Relaxed surfaces of TlScO3 (R3c)

Miller indices refer to the conventional cell with roughly a = 5.5 Å, c = 14.6 Å. A slab's termination, or an adsorbate's site, needn't be the most stable one. Unless it was free, the lattice is the bulk crystal's, which may come from another functional.

A (01-12) slab (18 O, 6 Sc and 6 Tl atoms), relaxed in r2SCAN with the first 10 atoms held:
30
Lattice="5.5386 0 0 0 5.8019 0 0 0 25.2759" pbc="T T F"
O 1.8 1.338 11.452
O 0.969 4.239 11.452
Sc 0 2.33 11.791
Sc 2.769 5.231 11.791
O 4.41 0.697 12.423
O 3.898 3.598 12.423
Tl 2.769 2.114 13.564
Tl 0 5.015 13.564
O 0.671 2.673 13.824
O 2.098 5.574 13.824
O 3.79 0.972 7.565
O 4.518 3.873 7.565
Sc 5.371 2.093 7.919
Sc 2.937 4.994 7.919
O 1.172 0.464 8.366
O 1.597 3.365 8.366
Tl 2.715 1.863 9.468
Tl 0.055 4.764 9.468
O 4.852 2.303 9.897
O 3.456 5.204 9.897
O 3.779 1.53 15.439
O 4.529 4.431 15.439
Sc 0.024 2.544 15.765
Sc 2.746 5.445 15.765
O 1.045 0.852 16.511
O 1.724 3.753 16.511
Tl 2.911 2.262 17.492
Tl 5.397 5.163 17.492
O 3.392 0.201 17.837
O 4.916 3.102 17.837

A (11-20) slab (24 O, 8 Sc and 8 Tl atoms), relaxed in r2SCAN:
40
Lattice="5.8019 0 0 0.5147 8.0046 0 0 0 25.465" pbc="T T F"
O 5.741 1.016 7.693
O 4.075 4.617 7.798
O 2.871 7.22 8.023
Tl 4.931 2.873 8.434
Tl 4.976 7.322 8.527
Sc 2.379 5.251 8.631
Sc 1.728 1.068 8.733
O 1.654 3.218 8.895
O 3.644 1.17 9.581
O 0.461 5.986 9.565
O 3.175 5.596 10.406
O 0.786 0.855 10.482
O 5.145 3.297 10.688
Tl 1.592 3.127 11.17
Sc 4.946 5.236 11.314
Sc 4.631 1.359 11.411
Tl 1.778 6.971 11.425
O 5.199 7.316 11.938
O 1.047 4.948 12.317
O 2.927 1.972 12.383
O 5.828 1.972 13.082
O 3.948 4.948 13.148
O 2.298 7.316 13.527
Tl 4.679 6.971 14.04
Sc 1.73 1.359 14.054
Sc 2.045 5.236 14.151
Tl 4.493 3.127 14.295
O 2.244 3.297 14.777
O 3.687 0.855 14.983
O 6.076 5.596 15.059
O 0.743 1.17 15.884
O 3.362 5.986 15.9
O 4.555 3.218 16.57
Sc 4.629 1.068 16.732
Sc 5.28 5.251 16.834
Tl 2.075 7.322 16.938
Tl 2.03 2.873 17.031
O 5.772 7.22 17.442
O 1.174 4.617 17.667
O 2.84 1.016 17.772

A (01-15) slab (60 O, 20 Sc and 20 Tl atoms), relaxed in r2SCAN with the first 38 atoms held:
100
Lattice="9.7476 0 0 -3.1471 10.6208 0 0 0 27.3232" pbc="T T F"
O 6.481 3.632 11.549
O 4.907 8.942 11.549
Sc 7.834 5.21 11.678
Sc 6.261 10.52 11.678
Tl 4.405 4.194 11.945
Tl 2.832 9.504 11.945
O 1.178 1.36 12.189
O -0.396 6.671 12.189
O 5.761 1.007 12.419
O 4.187 6.317 12.419
O -0.608 3.885 12.792
O -2.181 9.196 12.792
Sc 1.387 3.299 12.92
Sc -0.187 8.61 12.92
Tl 7.705 2.283 13.188
Tl 6.132 7.594 13.188
O 3.456 2.901 13.432
O 1.882 8.212 13.432
O 8.68 0.384 13.662
O 7.106 5.694 13.662
O 1.76 5.121 14.034
O 0.187 10.432 14.034
Sc 4.687 1.389 14.163
Sc 3.114 6.699 14.163
Tl 1.258 0.373 14.43
Tl -0.315 5.683 14.43
O 6.205 2.85 14.674
O 4.631 8.16 14.674
O 1.04 2.496 14.904
O -0.533 7.807 14.904
O 5.993 0.064 15.276
O 4.419 5.375 15.276
Sc 6.414 4.789 15.405
Sc 4.84 10.099 15.405
Tl 2.985 3.773 15.672
Tl 1.411 9.083 15.672
O -1.265 4.391 15.916
O -2.839 9.701 15.916
O 9.197 0.343 7.358
O 4.09 3.696 7.422
O 7.424 5.833 7.695
Tl 5.819 4.593 7.874
Sc 1.252 0.47 8.209
Sc -0.374 5.803 8.257
O 1.472 5.267 8.489
O -0.042 10.533 8.47
Tl 4.626 10.218 8.592
O 7.009 2.73 8.736
O 5.22 8.085 8.737
O -0.329 7.675 8.896
O 1.33 2.31 8.962
Sc 2.899 3.911 9.003
Tl 7.295 7.91 9.273
Sc 1.071 9.171 9.322
Tl -0.71 2.758 9.387
O 2.785 10.463 9.543
O 4.337 5.203 9.774
O -2.492 10.137 9.873
O -0.797 4.891 9.981
O 4.133 2.42 10.22
O 2.456 7.756 10.265
Sc 6.113 1.882 10.379
Sc 4.496 7.081 10.426
Tl 2.756 0.953 10.827
O 8.173 1.303 10.824
Tl 1.251 6.054 10.868
O 6.592 6.71 10.948
O 2.112 4.134 11.169
O 0.503 9.601 11.193
O 3.916 1.862 16.077
O 2.341 7.171 16.157
O 8.395 1.269 16.538
O 6.715 6.659 16.459
Sc -0.083 2.944 16.644
Sc -1.693 8.151 16.642
Tl 6.377 1.861 16.895
Tl 4.683 7.131 16.893
O 1.503 4.366 17.106
O -0.04 9.748 17.132
O 5.798 3.871 17.245
O 4.306 9.225 17.286
O -0.343 6.846 17.73
Sc 3.402 1.08 17.797
O 1.364 1.414 17.871
Sc 1.714 6.285 18.005
O 5.331 0.608 18.37
O 3.726 5.88 18.414
Tl 9.557 0.17 18.513
O -0.583 3.141 18.644
O -2.077 8.847 18.773
Sc 4.947 4.388 18.939
Sc 3.326 9.706 18.924
Tl -1.327 5.211 18.959
O 3.535 2.802 19.146
O 1.895 8.214 19.216
Tl -0.102 8.609 19.173
Tl 1.514 3.415 19.285
O 0.823 5.402 19.7
O 6.558 5.063 19.795
O 4.914 10.398 19.817

A (10-14) slab (48 O, 16 Sc and 16 Tl atoms), relaxed in r2SCAN with the first 32 atoms held:
80
Lattice="8.0211 0 0 0 11.0772 0 0 0 26.48" pbc="T T F"
O 7.188 2.098 11.358
O 3.177 3.441 11.358
O 7.188 7.637 11.358
O 3.177 8.979 11.358
Sc 1.127 2.769 11.57
Sc 5.137 2.769 11.57
Sc 1.127 8.308 11.57
Sc 5.137 8.308 11.57
Tl 2.883 0 11.9
Tl 6.893 0 11.9
Tl 2.883 5.539 11.9
Tl 6.893 5.539 11.9
O 4.736 0.969 12.538
O 0.725 4.569 12.538
O 4.736 6.508 12.538
O 0.725 10.108 12.538
O 1.652 1.641 13.24
O 5.663 3.898 13.24
O 1.652 7.179 13.24
O 5.663 9.436 13.24
O 7.002 0.671 14.253
O 2.991 4.867 14.253
O 7.002 6.21 14.253
O 2.991 10.406 14.253
Sc 0.941 0 14.465
Sc 4.951 0 14.465
Sc 0.941 5.539 14.465
Sc 4.951 5.539 14.465
Tl 2.697 2.769 14.795
Tl 6.707 2.769 14.795
Tl 2.697 8.308 14.795
Tl 6.707 8.308 14.795
O 1.747 1.891 7.675
O 5.758 3.647 7.675
O 7.433 6.167 8.312
O 3.422 10.449 8.312
O 7.276 0.471 8.374
O 3.266 5.068 8.374
Sc 1.388 0.214 8.644
Sc 5.398 5.324 8.644
Sc 5.295 0.07 8.83
Tl 7.226 2.628 8.774
Tl 3.216 2.91 8.774
Sc 1.285 5.469 8.83
Tl 7.116 8.172 9.093
Tl 3.105 8.444 9.093
O 4.981 7.388 9.361
O 0.971 9.228 9.361
O 4.826 1.735 9.679
O 0.816 3.804 9.679
O 1.829 6.733 10.256
O 5.839 9.882 10.256
O 1.749 1.055 10.383
O 5.759 4.484 10.383
O 4.587 7.34 15.32
O 0.576 9.275 15.32
O 4.541 1.806 15.405
O 0.53 3.732 15.405
O 1.507 6.666 16.025
O 5.518 9.95 16.025
O 1.513 1.237 16.101
O 5.523 4.302 16.101
O 6.885 7.663 17.053
O 2.874 8.953 17.053
Sc 4.69 2.687 17.223
Sc 0.679 2.852 17.223
O 6.771 1.981 17.362
O 2.76 3.557 17.362
Sc 0.819 8.312 17.379
Sc 4.83 8.304 17.379
Tl 6.511 5.622 17.829
Tl 2.501 10.994 17.829
Tl 2.405 5.607 17.929
Tl 6.416 11.009 17.929
O 4.132 1.084 18.229
O 0.121 4.454 18.229
O 4.576 6.367 18.19
O 0.566 10.249 18.19
O 1.387 7.116 18.852
O 5.398 9.5 18.852
